Relaxed point defects in BiIn3Te2 (I4/mmm)

Each is one defect in a periodic cell, named by the atoms that it adds and removes. Nearby atoms may have rearranged, and its site needn't be the most stable one. Unless it was free, the lattice is the bulk crystal's, which may come from another functional.

One In vacancy (Bi9In26Te18), relaxed in r2SCAN+rVV10:
53
Lattice="-6.5967 -6.5967 -9.2433 -6.5967 6.5967 -9.2433 6.5967 6.5967 -9.2433" pbc="T T T"
Te -4.382 4.382 -24.611
In -4.424 4.424 -21.609
In -6.597 2.199 -18.508
In -2.197 2.197 -18.481
Bi -4.419 4.419 -18.467
In -2.199 6.597 -18.508
Te -2.214 -2.214 -15.367
In -8.844 0 -15.393
In -4.349 0 -15.393
Te -2.214 2.214 -15.367
Te 2.214 2.214 -15.367
In -4.345 4.345 -15.404
In 0 4.349 -15.393
In 0 8.844 -15.393
Te -6.597 -2.217 -15.331
Te -6.597 2.217 -15.331
Te -2.217 6.597 -15.331
Te 2.217 6.597 -15.331
In -2.173 -2.173 -12.366
Te -8.805 0 -12.385
Te -4.389 0 -12.385
Te 0 0 -12.419
In -2.173 2.173 -12.366
In 2.173 2.173 -12.366
Te -4.392 4.392 -12.43
Te 0 4.389 -12.385
Te 0 8.805 -12.385
In -6.597 -2.21 -12.343
In -6.597 2.21 -12.343
In -2.21 6.597 -12.343
In 2.21 6.597 -12.343
In 0 0 -9.452
Bi -6.597 -2.195 -9.255
In -4.398 0 -9.265
Bi -6.597 2.195 -9.255
In 0 4.398 -9.265
Bi -2.195 6.597 -9.255
Bi 2.195 6.597 -9.255
In -4.4 -4.4 -9.238
Bi -2.178 -2.178 -9.224
Bi -2.178 2.178 -9.224
Bi 2.178 2.178 -9.224
In -4.4 4.4 -9.238
In 4.4 4.4 -9.238
In -2.252 -2.252 -6.161
In -2.252 2.252 -6.161
In 2.252 2.252 -6.161
Te 0 0 -5.988
Te -2.204 -2.204 -3.186
Te -2.204 2.204 -3.186
Te 2.204 2.204 -3.186
In 0 0 -3.026
Bi 0 0 -0.064

One Te vacancy (Bi9In27Te17), relaxed in r2SCAN+rVV10:
53
Lattice="-6.5967 -6.5967 -9.2433 -6.5967 6.5967 -9.2433 6.5967 6.5967 -9.2433" pbc="T T T"
Te -4.431 4.431 -24.645
In -4.444 4.443 -21.658
In -6.597 2.197 -18.543
In -2.187 2.186 -18.505
Bi -4.406 4.406 -18.494
In -2.197 6.596 -18.543
Bi 0 0 -18.444
In -8.834 0 -15.454
In -4.359 0 -15.454
In 0 4.359 -15.454
In 0 8.834 -15.454
Te -6.597 -2.194 -15.386
Te -2.166 -2.166 -15.402
Te -6.597 2.194 -15.386
Te -2.166 2.165 -15.402
Te 2.166 2.165 -15.402
In -4.325 4.324 -15.45
Te -2.194 6.596 -15.386
Te 2.194 6.596 -15.386
Te -4.34 4.339 -12.465
In -6.597 -2.187 -12.396
In -2.153 -2.153 -12.415
Te -8.777 0 -12.446
Te -4.416 0 -12.446
In -6.597 2.186 -12.396
In -2.153 2.153 -12.415
In 2.153 2.153 -12.415
Te 0 4.416 -12.446
In -2.186 6.596 -12.396
In 2.186 6.596 -12.396
Te 0 8.776 -12.446
In 0 0 -12.145
In -4.41 -4.41 -9.262
Bi -6.597 -2.204 -9.311
Bi -2.19 -2.191 -9.251
In -4.399 0 -9.3
Bi -6.597 2.203 -9.311
Bi -2.19 2.19 -9.251
Bi 2.191 2.19 -9.251
In -4.41 4.41 -9.262
In 0 4.399 -9.3
In 4.41 4.41 -9.262
Bi -2.203 6.596 -9.311
Bi 2.204 6.596 -9.311
In 0 0 -8.997
In -2.272 -2.272 -6.207
In -2.272 2.271 -6.207
In 2.272 2.271 -6.207
Te 0 0 -6.048
Te -2.257 -2.257 -3.222
Te -2.257 2.256 -3.222
Te 2.257 2.256 -3.222
In 0 0 -2.936
